Relaxed structures from a DFT study of In at the coincidence interface of Cu(111) with Ta-terminated rock-salt TaN(111)

They can include metastable forms and reference structures, such as a clean host or a free molecule. Learned potentials proposed many of the starting structures, and made any amorphous part.

A periodic cell (Cu90InN27Ta36), relaxed in r2SCAN with the first 31 atoms held:
154
Lattice="8.849 2.1896 0 -6.3207 6.5687 0 -0.1344 -0.0832 24.7872" pbc="T T T"
N 7.215 2.768 20.003
N 2.068 4.055 20.027
N 5.17 4.877 20.002
N -0.067 6.263 20.035
N 3.069 7.155 19.972
N 1.239 1.227 20.11
N 4.241 1.917 20.127
N -2.952 5.534 20.111
N -0.879 3.367 20.163
Ta 1.726 5.855 21.244
Ta 2.958 0.715 21.276
Ta 5.993 1.456 21.348
Ta 3.802 3.659 21.331
Ta 0.859 2.966 21.392
Ta -4.254 4.325 21.374
Ta -1.238 5.134 21.383
Ta -6.3 6.526 21.372
Ta -2.135 2.138 21.494
Cu 2.815 2.217 23.488
Cu 1.881 4.418 23.471
Cu -4.516 6.466 23.514
Cu 0.386 6.465 23.469
Cu 2.893 6.743 23.49
Cu -1.986 6.762 23.5
Cu 0.352 1.827 23.629
Cu 7.64 2.165 23.6
Cu 5.226 2.514 23.591
Cu -0.539 4.129 23.614
Cu -2.955 4.54 23.603
Cu 4.375 4.782 23.573
Cu -2.065 2.259 23.967
Cu 3.163 3.789 0.803
Cu -0.683 5.915 0.812
Cu 1.847 5.958 0.795
Cu 3.07 8.186 0.814
Cu 1.873 1.552 0.881
Cu 4.344 1.588 0.872
Cu 0.671 3.701 0.9
Cu -3.184 5.996 0.882
Cu 4.397 6.064 0.873
Cu 0.484 8.114 0.887
Cu -0.678 1.534 1.028
Cu -1.904 3.813 1.028
Cu 5.599 3.793 1.009
Cu 0.586 5.229 2.902
Cu 3.109 5.233 2.891
Cu -4.485 5.255 2.938
Cu -0.7 7.396 2.945
Cu 1.843 7.416 2.896
Cu 0.609 0.845 2.979
Cu 3.114 0.852 2.975
Cu -0.656 3.046 2.995
Cu 1.879 3.035 2.951
Cu 4.359 3.025 2.973
Cu 6.893 3.017 2.992
Cu 5.622 5.249 2.988
Cu -1.951 5.257 2.984
Cu -1.949 2.306 5.003
Cu 0.591 2.317 5.021
Cu 3.111 2.304 5.05
Cu 5.639 2.291 5.016
Cu 8.18 2.291 5.005
Cu -3.229 4.501 5.016
Cu -0.68 4.516 5.014
Cu 1.846 4.503 4.991
Cu 4.351 4.492 5.005
Cu -4.474 6.687 5.045
Cu 0.586 6.679 4.989
Cu 3.1 6.683 4.985
Cu -1.95 6.688 5.05
Cu -0.684 1.556 7.028
Cu -1.944 3.773 7.031
Cu 5.615 3.771 7.024
Cu 1.806 1.594 7.095
Cu 4.408 1.594 7.098
Cu 0.588 3.795 7.066
Cu 3.076 3.768 7.107
Cu -5.733 5.926 7.103
Cu -3.217 5.913 7.093
Cu 4.333 5.949 7.061
Cu -0.667 5.976 7.104
Cu 1.843 5.952 7.084
Cu 0.6 8.114 7.056
Cu -0.648 2.999 9.015
Cu 6.842 2.998 9.004
Cu 5.624 5.275 9.019
Cu 0.465 0.746 9.176
Cu 4.34 3.17 9.172
Cu -1.818 5.179 9.163
Cu 0.613 5.235 9.204
Cu 3.074 5.245 9.209
Cu 1.831 7.37 9.199
In 3.104 0.845 9.277
Cu 1.757 3.089 9.276
Cu -4.495 5.126 9.273
Cu -0.601 7.445 9.279
Cu -1.966 2.281 10.845
Cu 0.431 1.931 11.299
Cu 7.732 2.195 11.258
Cu 5.349 2.591 11.307
Cu -0.41 4.198 11.25
Cu -2.819 4.551 11.277
Cu 4.476 4.878 11.29
Cu 2.912 2.339 11.447
Cu 2 4.524 11.406
Cu -4.418 6.514 11.434
Cu 0.501 6.517 11.412
Cu 2.982 6.817 11.409
Cu -1.851 6.805 11.451
Ta -1.944 2.354 13.318
Ta 0.194 0.161 13.481
Ta 5.994 1.516 13.545
Ta 1.018 3.068 13.535
Ta 3.911 3.713 13.546
Ta -4.089 4.544 13.492
Ta -1.139 5.25 13.53
Ta 3.099 0.868 13.6
Ta 1.816 5.946 13.701
N 5.698 3.341 14.663
N 1.444 7.802 14.731
N -0.336 1.832 14.76
N -2.402 3.963 14.764
N 3.647 5.481 14.772
N -4.502 6.195 14.825
N 0.401 4.622 14.92
N 2.618 2.493 14.955
N -1.615 6.884 14.954
Ta 2.247 4.326 15.991
Ta 0.212 6.478 16.005
Ta 7.246 2.805 16.149
Ta 3.053 7.152 16.147
Ta 1.235 1.199 16.2
Ta 4.47 2.17 16.166
Ta -0.877 3.364 16.21
Ta 5.231 4.919 16.153
Ta -2.948 5.557 16.209
N 3.103 0.868 17.189
N 1.02 3.05 17.273
N -1.104 5.266 17.267
N 3.752 3.786 17.448
N 1.734 5.871 17.5
N -0.284 7.968 17.481
N -0.029 -0.034 17.607
N -4.233 4.331 17.59
N -2.109 2.152 17.68
Ta -0.273 1.838 18.716
Ta 2.552 2.356 18.706
Ta 5.399 3.087 18.707
Ta -2.369 4.008 18.71
Ta 0.351 4.538 18.706
Ta -4.469 6.22 18.667
Ta -1.756 6.801 18.708
Ta 3.377 5.323 18.889
Ta 1.251 7.528 18.907

A periodic cell (Cu90InN27Ta36), relaxed in r2SCAN with the first 31 atoms held:
154
Lattice="8.849 2.1896 0 -6.3207 6.5687 0 -0.1344 -0.0832 24.7872" pbc="T T T"
N 7.215 2.768 20.003
N 2.068 4.055 20.027
N 5.17 4.877 20.002
N -0.067 6.263 20.035
N 3.069 7.155 19.972
N 1.239 1.227 20.11
N 4.241 1.917 20.127
N -2.952 5.534 20.111
N -0.879 3.367 20.163
Ta 1.726 5.855 21.244
Ta 2.958 0.715 21.276
Ta 5.993 1.456 21.348
Ta 3.802 3.659 21.331
Ta 0.859 2.966 21.392
Ta -4.254 4.325 21.374
Ta -1.238 5.134 21.383
Ta -6.3 6.526 21.372
Ta -2.135 2.138 21.494
Cu 2.815 2.217 23.488
Cu 1.881 4.418 23.471
Cu -4.516 6.466 23.514
Cu 0.386 6.465 23.469
Cu 2.893 6.743 23.49
Cu -1.986 6.762 23.5
Cu 0.352 1.827 23.629
Cu 7.64 2.165 23.6
Cu 5.226 2.514 23.591
Cu -0.539 4.129 23.614
Cu -2.955 4.54 23.603
Cu 4.375 4.782 23.573
Cu -2.065 2.259 23.967
Cu 3.153 3.792 0.803
Cu -0.694 5.921 0.811
Cu 1.837 5.962 0.792
Cu 3.058 8.189 0.812
Cu 1.861 1.554 0.883
Cu 4.331 1.591 0.874
Cu 0.66 3.704 0.9
Cu -3.195 6 0.881
Cu 4.388 6.068 0.869
Cu 0.471 8.12 0.887
Cu -0.69 1.536 1.032
Cu -1.914 3.817 1.028
Cu 5.588 3.798 1.01
Cu 1.861 3.038 2.947
Cu 0.567 5.237 2.894
Cu 3.093 5.239 2.884
Cu -4.506 5.261 2.933
Cu 1.821 7.421 2.893
Cu 0.587 0.846 2.983
Cu 3.091 0.857 2.981
Cu 4.339 3.032 2.975
Cu 6.87 3.023 3
Cu -0.673 3.051 2.995
Cu -1.972 5.269 2.981
Cu 5.608 5.259 2.987
Cu -0.723 7.406 2.952
Cu -1.969 2.317 5.009
Cu 0.571 2.314 5.018
Cu 5.601 2.3 5.037
Cu 8.145 2.293 5.012
Cu -3.259 4.524 5.014
Cu -0.712 4.53 4.996
Cu 1.822 4.511 4.972
Cu 4.337 4.508 4.997
Cu -4.507 6.684 5.048
Cu 0.553 6.687 4.987
Cu 3.069 6.689 4.977
Cu 3.085 2.308 5.053
Cu -1.988 6.703 5.067
Cu -0.704 1.557 7.035
Cu -2.002 3.81 7.012
Cu 0.53 3.808 7.012
Cu 5.594 3.786 7.037
Cu 1.809 1.546 7.096
Cu 3.076 3.796 7.061
Cu -3.259 5.965 7.145
Cu -0.718 5.994 7.095
Cu 1.803 5.961 7.075
Cu 4.303 5.977 7.052
Cu 0.551 8.119 7.064
Cu 3.071 8.118 7.108
Cu 4.341 1.592 7.163
Cu -0.8 3.046 8.98
Cu 6.828 2.998 9.013
Cu 5.564 5.302 9.025
Cu 0.48 0.713 9.203
Cu 4.344 3.136 9.174
Cu -1.915 5.274 9.156
Cu 0.518 5.317 9.185
Cu 3.073 5.324 9.218
Cu 1.78 7.394 9.202
Cu 3.114 0.811 9.271
In 1.73 3.039 9.293
Cu -4.481 5.213 9.252
Cu -0.707 7.484 9.274
Cu -2.014 2.274 10.848
Cu -0.411 4.179 11.245
Cu 7.692 2.183 11.279
Cu 5.325 2.584 11.32
Cu -2.82 4.555 11.265
Cu 4.464 4.889 11.31
Cu 0.367 1.881 11.37
Cu -4.386 6.545 11.369
Cu 0.481 6.508 11.416
Cu -1.884 6.81 11.38
Cu 2.985 6.855 11.399
Cu 2.926 2.292 11.455
Cu 2.024 4.549 11.478
Ta -1.919 2.349 13.318
Ta 0.211 0.146 13.479
Ta -4.077 4.544 13.485
Ta -1.129 5.253 13.514
Ta 3.112 0.855 13.586
Ta 6.006 1.515 13.552
Ta 1.029 3.063 13.555
Ta 3.916 3.703 13.558
Ta 1.825 5.955 13.708
N 5.71 3.344 14.658
N 1.452 7.808 14.742
N -0.325 1.822 14.763
N -2.391 3.962 14.755
N 3.656 5.484 14.762
N -4.491 6.19 14.825
N 0.408 4.621 14.919
N 2.626 2.48 14.957
N -1.607 6.877 14.952
Ta 2.26 4.323 15.995
Ta 0.217 6.471 16.001
Ta 7.248 2.811 16.149
Ta 3.062 7.147 16.149
Ta 1.249 1.196 16.203
Ta 4.473 2.169 16.16
Ta -0.872 3.361 16.208
Ta 5.233 4.921 16.15
Ta -2.941 5.55 16.204
N 3.115 0.862 17.19
N 1.024 3.049 17.27
N -1.098 5.263 17.268
N 3.759 3.783 17.454
N 1.739 5.869 17.5
N -0.281 7.966 17.473
N -0.028 -0.034 17.603
N -4.23 4.33 17.594
N -2.11 2.156 17.681
Ta -0.271 1.838 18.716
Ta 2.551 2.352 18.705
Ta 5.406 3.081 18.707
Ta -2.367 4.01 18.71
Ta 0.355 4.536 18.707
Ta -4.469 6.221 18.667
Ta -1.751 6.8 18.709
Ta 3.38 5.323 18.893
Ta 1.25 7.528 18.901

A periodic cell (Cu90InN27Ta36), relaxed in r2SCAN with the first 31 atoms held:
154
Lattice="8.849 2.1896 0 -6.3207 6.5687 0 -0.1344 -0.0832 24.7872" pbc="T T T"
N 7.215 2.768 20.003
N 2.068 4.055 20.027
N 5.17 4.877 20.002
N -0.067 6.263 20.035
N 3.069 7.155 19.972
N 1.239 1.227 20.11
N 4.241 1.917 20.127
N -2.952 5.534 20.111
N -0.879 3.367 20.163
Ta 1.726 5.855 21.244
Ta 2.958 0.715 21.276
Ta 5.993 1.456 21.348
Ta 3.802 3.659 21.331
Ta 0.859 2.966 21.392
Ta -4.254 4.325 21.374
Ta -1.238 5.134 21.383
Ta -6.3 6.526 21.372
Ta -2.135 2.138 21.494
Cu 2.815 2.217 23.488
Cu 1.881 4.418 23.471
Cu -4.516 6.466 23.514
Cu 0.386 6.465 23.469
Cu 2.893 6.743 23.49
Cu -1.986 6.762 23.5
Cu 0.352 1.827 23.629
Cu 7.64 2.165 23.6
Cu 5.226 2.514 23.591
Cu -0.539 4.129 23.614
Cu -2.955 4.54 23.603
Cu 4.375 4.782 23.573
Cu -2.065 2.259 23.967
Cu 3.17 3.798 0.803
Cu -0.677 5.923 0.811
Cu -5.771 6.003 0.813
Cu 1.854 5.965 0.792
Cu 1.88 1.56 0.88
Cu 4.349 1.598 0.873
Cu 0.678 3.708 0.896
Cu -3.177 6.006 0.883
Cu 4.406 6.073 0.874
Cu 0.49 8.122 0.886
Cu -0.671 1.541 1.027
Cu -1.896 3.82 1.029
Cu 5.605 3.803 1.013
Cu 1.891 3.051 2.946
Cu 0.596 5.24 2.895
Cu -4.468 5.271 2.945
Cu 3.122 5.25 2.889
Cu -0.691 7.412 2.941
Cu 1.856 7.428 2.888
Cu 0.627 0.858 2.976
Cu 3.126 0.87 2.981
Cu 4.368 3.044 2.977
Cu 6.903 3.029 2.991
Cu -0.644 3.052 2.995
Cu -1.939 5.272 2.986
Cu 5.636 5.266 2.997
Cu -1.934 2.318 5.009
Cu 0.623 2.332 5.019
Cu 5.642 2.311 5.013
Cu 8.204 2.311 4.986
Cu -3.207 4.53 5.037
Cu -0.663 4.519 5.005
Cu 1.863 4.529 4.984
Cu 4.366 4.522 5.011
Cu 0.599 6.696 4.97
Cu 3.119 6.708 4.983
Cu 3.12 2.334 5.053
Cu -4.447 6.712 5.062
Cu -1.938 6.708 5.054
Cu -0.628 1.59 7.008
Cu -1.925 3.785 7.042
Cu 5.619 3.788 7.031
Cu 0.633 8.16 7.004
Cu 1.867 1.605 7.147
Cu 4.36 1.616 7.099
Cu 0.624 3.808 7.056
Cu 3.095 3.806 7.113
Cu -5.699 5.961 7.095
Cu -0.649 5.963 7.059
Cu 1.863 5.984 7.074
Cu 4.357 5.989 7.068
Cu -3.191 5.973 7.159
Cu -0.597 3.039 9.021
Cu 6.954 3.11 8.968
Cu 5.627 5.288 9.025
Cu 0.593 0.784 9.167
Cu 4.298 3.173 9.204
Cu -1.856 5.191 9.166
Cu 0.677 5.199 9.212
Cu 3.115 5.279 9.209
Cu 1.943 7.414 9.183
Cu 3.065 0.852 9.27
Cu 1.822 3.035 9.254
Cu -4.415 5.198 9.267
In -0.636 7.498 9.299
Cu -1.953 2.329 10.847
Cu 0.429 1.929 11.287
Cu 7.705 2.207 11.255
Cu -0.398 4.203 11.271
Cu -2.813 4.579 11.297
Cu 4.477 4.929 11.302
Cu 2.915 2.295 11.377
Cu 5.329 2.681 11.393
Cu 2.029 4.503 11.397
Cu -4.401 6.543 11.367
Cu 2.977 6.844 11.412
Cu 0.506 6.484 11.487
Cu -1.9 6.824 11.457
Ta -1.969 2.337 13.321
Ta 0.191 0.156 13.461
Ta 1.009 3.063 13.529
Ta 3.892 3.705 13.537
Ta -4.103 4.539 13.501
Ta -1.152 5.252 13.537
Ta 3.08 0.87 13.585
Ta 5.986 1.512 13.574
Ta 1.816 5.936 13.709
N -0.345 1.825 14.75
N 5.678 3.34 14.677
N 1.448 7.798 14.729
N -2.408 3.957 14.757
N 3.643 5.47 14.784
N -4.514 6.198 14.819
N 0.388 4.615 14.913
N 2.613 2.494 14.954
N -1.633 6.881 14.955
Ta 2.23 4.325 15.988
Ta 0.204 6.473 16.005
Ta 3.051 7.156 16.147
Ta 1.226 1.2 16.192
Ta 4.464 2.16 16.174
Ta 7.248 2.801 16.152
Ta -0.882 3.36 16.205
Ta 5.236 4.924 16.157
Ta -2.955 5.555 16.201
N 3.092 0.864 17.187
N 1.014 3.047 17.273
N -1.111 5.264 17.264
N 3.75 3.791 17.438
N 1.732 5.873 17.499
N -0.283 7.962 17.482
N -0.027 -0.034 17.609
N -4.236 4.332 17.592
N -2.109 2.149 17.682
Ta -0.273 1.839 18.717
Ta 2.552 2.358 18.703
Ta 5.394 3.084 18.701
Ta -2.371 4.006 18.711
Ta 0.349 4.538 18.705
Ta -4.468 6.22 18.669
Ta -1.759 6.802 18.706
Ta 3.377 5.321 18.887
Ta 1.25 7.529 18.91

A periodic cell (Cu90InN27Ta36), relaxed in r2SCAN with the first 31 atoms held:
154
Lattice="8.849 2.1896 0 -6.3207 6.5687 0 -0.1344 -0.0832 24.7872" pbc="T T T"
N 7.215 2.768 20.003
N 2.068 4.055 20.027
N 5.17 4.877 20.002
N -0.067 6.263 20.035
N 3.069 7.155 19.972
N 1.239 1.227 20.11
N 4.241 1.917 20.127
N -2.952 5.534 20.111
N -0.879 3.367 20.163
Ta 1.726 5.855 21.244
Ta 2.958 0.715 21.276
Ta 5.993 1.456 21.348
Ta 3.802 3.659 21.331
Ta 0.859 2.966 21.392
Ta -4.254 4.325 21.374
Ta -1.238 5.134 21.383
Ta -6.3 6.526 21.372
Ta -2.135 2.138 21.494
Cu 2.815 2.217 23.488
Cu 1.881 4.418 23.471
Cu -4.516 6.466 23.514
Cu 0.386 6.465 23.469
Cu 2.893 6.743 23.49
Cu -1.986 6.762 23.5
Cu 0.352 1.827 23.629
Cu 7.64 2.165 23.6
Cu 5.226 2.514 23.591
Cu -0.539 4.129 23.614
Cu -2.955 4.54 23.603
Cu 4.375 4.782 23.573
Cu -2.065 2.259 23.967
Cu 3.159 3.792 0.8
Cu -0.685 5.919 0.81
Cu -5.781 6.002 0.809
Cu 1.845 5.962 0.789
Cu 1.872 1.554 0.883
Cu 4.34 1.593 0.871
Cu 0.669 3.703 0.9
Cu -3.182 6.001 0.881
Cu 4.397 6.069 0.868
Cu 0.479 8.121 0.882
Cu -0.68 1.539 1.031
Cu -1.903 3.816 1.031
Cu 5.594 3.8 1.008
Cu 0.582 5.234 2.894
Cu 3.105 5.239 2.876
Cu -4.483 5.263 2.93
Cu -0.706 7.407 2.939
Cu 1.837 7.426 2.881
Cu 0.608 0.849 2.981
Cu 3.113 0.857 2.981
Cu -0.658 3.049 3.005
Cu 1.873 3.035 2.953
Cu 4.348 3.033 2.969
Cu 6.883 3.027 2.992
Cu -1.948 5.266 2.988
Cu 5.621 5.257 2.989
Cu -1.956 2.318 5.014
Cu 0.593 2.313 5.038
Cu 5.614 2.305 5.013
Cu 8.167 2.303 4.991
Cu -3.223 4.522 5.016
Cu -0.676 4.521 5.02
Cu 1.841 4.506 4.972
Cu 4.342 4.507 4.99
Cu -4.472 6.696 5.047
Cu 0.577 6.689 4.966
Cu 3.094 6.696 4.952
Cu 3.104 2.305 5.061
Cu -1.946 6.701 5.06
Cu -0.688 1.562 7.038
Cu -1.948 3.796 7.042
Cu 5.59 3.781 7.02
Cu 1.831 5.957 7.032
Cu 4.332 5.975 7.02
Cu 0.56 8.134 7.016
Cu 4.369 1.584 7.149
Cu 0.595 3.79 7.066
Cu 3.074 3.767 7.085
Cu -5.746 5.948 7.059
Cu -3.201 5.972 7.115
Cu -0.666 5.98 7.11
Cu 1.834 1.576 7.15
Cu -0.655 3.016 9.015
Cu 6.821 3.007 8.99
Cu 5.596 5.28 9
Cu -4.428 5.231 9.119
Cu 3.074 5.222 9.114
Cu 1.766 7.412 9.06
Cu 0.531 0.763 9.169
Cu 3.106 0.86 9.233
Cu 1.781 3.02 9.241
Cu 4.294 3.093 9.165
Cu 0.598 5.227 9.195
Cu -1.875 5.25 9.171
Cu -0.692 7.451 9.248
Cu -1.992 2.295 10.827
Cu 7.699 2.269 11.249
Cu -0.497 4.223 11.228
Cu 0.425 1.986 11.276
Cu 5.352 2.5 11.282
Cu -2.907 4.534 11.262
Cu 4.484 4.728 11.257
Cu -4.362 6.643 11.329
In 3.003 6.819 11.269
Cu 2.945 2.325 11.357
Cu 1.911 4.443 11.395
Cu 0.414 6.532 11.422
Cu -1.921 6.777 11.354
Ta -1.943 2.349 13.308
Ta 0.196 0.172 13.475
Ta 1.008 3.059 13.538
Ta 3.898 3.695 13.542
Ta -4.072 4.531 13.547
Ta -1.148 5.253 13.511
Ta 3.103 0.874 13.567
Ta 5.997 1.516 13.561
Ta 1.797 5.925 13.752
N 5.694 3.346 14.658
N 1.453 7.809 14.744
N -0.34 1.822 14.764
N -2.388 3.955 14.768
N 3.642 5.466 14.796
N -4.499 6.212 14.818
N 0.38 4.608 14.914
N -1.623 6.879 14.947
N 2.616 2.484 14.951
Ta 2.231 4.315 15.988
Ta 0.203 6.467 15.996
Ta 1.245 1.197 16.205
Ta 4.47 2.164 16.161
Ta 7.24 2.812 16.156
Ta -0.878 3.359 16.214
Ta 5.241 4.914 16.162
Ta -2.953 5.559 16.205
Ta 3.065 7.165 16.154
N 3.11 0.866 17.192
N 1.019 3.047 17.276
N -1.109 5.265 17.267
N 3.753 3.785 17.442
N 1.738 5.873 17.492
N -0.284 7.962 17.475
N -0.035 -0.03 17.606
N -4.229 4.325 17.594
N -2.11 2.154 17.689
Ta -0.271 1.84 18.717
Ta 2.553 2.357 18.707
Ta 5.402 3.081 18.705
Ta -2.368 4.01 18.714
Ta 0.353 4.539 18.707
Ta -4.473 6.217 18.664
Ta -1.753 6.802 18.712
Ta 3.38 5.32 18.889
Ta 1.248 7.529 18.905

A periodic cell (Cu90InN27Ta36), relaxed in r2SCAN with the first 31 atoms held:
154
Lattice="8.849 2.1896 0 -6.3207 6.5687 0 -0.1344 -0.0832 24.7872" pbc="T T T"
N 7.215 2.768 20.003
N 2.068 4.055 20.027
N 5.17 4.877 20.002
N -0.067 6.263 20.035
N 3.069 7.155 19.972
N 1.239 1.227 20.11
N 4.241 1.917 20.127
N -2.952 5.534 20.111
N -0.879 3.367 20.163
Ta 1.726 5.855 21.244
Ta 2.958 0.715 21.276
Ta 5.993 1.456 21.348
Ta 3.802 3.659 21.331
Ta 0.859 2.966 21.392
Ta -4.254 4.325 21.374
Ta -1.238 5.134 21.383
Ta -6.3 6.526 21.372
Ta -2.135 2.138 21.494
Cu 2.815 2.217 23.488
Cu 1.881 4.418 23.471
Cu -4.516 6.466 23.514
Cu 0.386 6.465 23.469
Cu 2.893 6.743 23.49
Cu -1.986 6.762 23.5
Cu 0.352 1.827 23.629
Cu 7.64 2.165 23.6
Cu 5.226 2.514 23.591
Cu -0.539 4.129 23.614
Cu -2.955 4.54 23.603
Cu 4.375 4.782 23.573
Cu -2.065 2.259 23.967
Cu 3.164 3.777 0.801
Cu -0.68 5.904 0.811
Cu 1.849 5.948 0.792
Cu 3.072 8.176 0.813
Cu 1.876 1.539 0.883
Cu 4.346 1.577 0.872
Cu 0.673 3.687 0.901
Cu -3.18 5.986 0.883
Cu 4.4 6.054 0.873
Cu 0.485 8.105 0.883
Cu -0.677 1.523 1.029
Cu -1.899 3.802 1.033
Cu 5.6 3.784 1.008
Cu -4.479 5.238 2.934
Cu 0.592 5.208 2.9
Cu 3.111 5.214 2.882
Cu -0.695 7.376 2.94
Cu 1.845 7.4 2.889
Cu 0.613 0.826 2.982
Cu 3.12 0.831 2.981
Cu -0.651 3.024 3.005
Cu 1.882 3.011 2.958
Cu 4.358 3.003 2.969
Cu 6.89 3.001 2.991
Cu -1.941 5.238 2.989
Cu 5.626 5.232 2.987
Cu -1.95 2.285 5.01
Cu 0.601 2.281 5.043
Cu 5.632 2.254 5.013
Cu 8.171 2.272 4.997
Cu -3.217 4.486 5.014
Cu -0.665 4.486 5.021
Cu 1.854 4.472 4.989
Cu 4.353 4.458 4.986
Cu 0.594 6.65 4.982
Cu -4.466 6.663 5.05
Cu 3.104 6.659 4.965
Cu 3.115 2.265 5.066
Cu -1.933 6.662 5.055
Cu -0.689 1.531 7.041
Cu 5.61 3.702 7.005
Cu -1.937 3.757 7.038
Cu 4.349 5.893 7.007
Cu 0.587 8.076 7.049
Cu 3.083 3.717 7.098
Cu 0.607 3.752 7.073
Cu -3.179 5.939 7.097
Cu -0.65 5.938 7.111
Cu 1.852 5.916 7.075
Cu 3.09 8.102 7.057
Cu 1.838 1.537 7.161
Cu 4.381 1.532 7.151
Cu 6.843 2.937 9.015
Cu -0.643 2.989 9.022
Cu 5.656 5.118 8.981
Cu 0.488 0.767 9.176
Cu 4.299 3.037 9.166
Cu 3.048 5.122 9.19
Cu -1.801 5.209 9.195
Cu 0.615 5.18 9.204
Cu 1.76 7.331 9.209
Cu 3.122 0.866 9.271
Cu 1.775 2.979 9.268
In -4.44 5.123 9.296
Cu -0.686 7.416 9.258
Cu -1.936 2.257 10.849
Cu 0.447 1.91 11.31
Cu 7.721 2.183 11.28
Cu 5.346 2.602 11.298
Cu -0.367 4.17 11.268
Cu 4.496 4.902 11.287
Cu 2.927 2.307 11.373
Cu -2.734 4.535 11.365
Cu 2.026 4.512 11.41
Cu 0.467 6.5 11.401
Cu -4.386 6.553 11.443
Cu -1.889 6.832 11.382
Cu 2.941 6.832 11.483
Ta -1.956 2.368 13.32
Ta 0.195 0.166 13.493
Ta 5.99 1.526 13.537
Ta 1.014 3.073 13.538
Ta 3.902 3.714 13.522
Ta -4.1 4.55 13.521
Ta -1.142 5.267 13.526
Ta 3.105 0.884 13.582
Ta 1.8 5.944 13.708
N 5.685 3.345 14.66
N 1.433 7.806 14.732
N -0.345 1.84 14.76
N -2.4 3.971 14.766
N 3.638 5.472 14.776
N -4.496 6.213 14.826
N 0.391 4.623 14.919
N 2.623 2.501 14.951
N -1.616 6.892 14.952
Ta 2.238 4.328 15.988
Ta 0.21 6.478 16.006
Ta 7.24 2.808 16.148
Ta 3.053 7.159 16.145
Ta 1.233 1.206 16.197
Ta 4.471 2.17 16.166
Ta -0.882 3.368 16.212
Ta 5.233 4.92 16.155
Ta -2.953 5.563 16.208
N 3.1 0.873 17.189
N 1.017 3.052 17.274
N -1.108 5.271 17.268
N 3.751 3.79 17.444
N 1.736 5.875 17.499
N -0.284 7.968 17.483
N -0.03 -0.031 17.603
N -4.235 4.332 17.588
N -2.108 2.152 17.683
Ta -0.27 1.84 18.715
Ta 2.552 2.36 18.707
Ta 5.398 3.088 18.706
Ta -2.37 4.008 18.709
Ta 0.351 4.54 18.706
Ta -4.469 6.22 18.666
Ta -1.758 6.805 18.709
Ta 3.378 5.323 18.889
Ta 1.251 7.53 18.909
